Relaxed surfaces of Mo5As4 (I4/m)

Miller indices refer to the conventional cell with roughly a = 9.6 Å, c = 3.3 Å. A slab's termination, or an adsorbate's site, needn't be the most stable one. Unless it was free, the lattice is the bulk crystal's, which may come from another functional.

A (110) slab with N added as an adsorbate (As16Mo20N), relaxed in RPBE with the first 24 atoms held:
37
Lattice="6.625 0 0 1.6563 6.8768 0 0 0 26.1704" pbc="T T F"
As 1.656 5.395 5.952
As 4.969 5.395 5.952
Mo 1.656 0.484 6.428
Mo 4.969 0.484 6.428
As 3.313 2.407 6.7
As 6.625 2.407 6.7
Mo 3.313 4.633 7.876
Mo 6.625 4.633 7.876
Mo 1.656 6.811 8.368
Mo 4.969 6.811 8.368
Mo 1.656 2.207 8.882
Mo 4.969 2.207 8.882
As 1.656 4.505 9.951
As 4.969 4.505 9.951
As 3.313 1.549 10.697
As 6.625 1.549 10.697
Mo 3.313 6.333 10.674
Mo 6.625 6.333 10.674
Mo 3.313 0.544 12.996
Mo 6.625 0.544 12.996
As 3.313 5.328 12.973
As 6.625 5.328 12.973
As 1.656 2.372 13.72
As 4.969 2.372 13.72
Mo 1.651 4.674 14.802
Mo 4.971 4.666 14.761
Mo 1.669 0.044 15.283
Mo 4.95 0.051 15.285
Mo 6.631 2.214 15.791
Mo 3.311 2.264 15.775
As 3.317 4.507 16.916
As 6.616 4.496 16.913
Mo 4.971 6.404 17.253
As 1.678 1.507 17.663
As 4.944 1.515 17.667
Mo 1.651 6.312 17.787
N 1.647 5.996 19.431
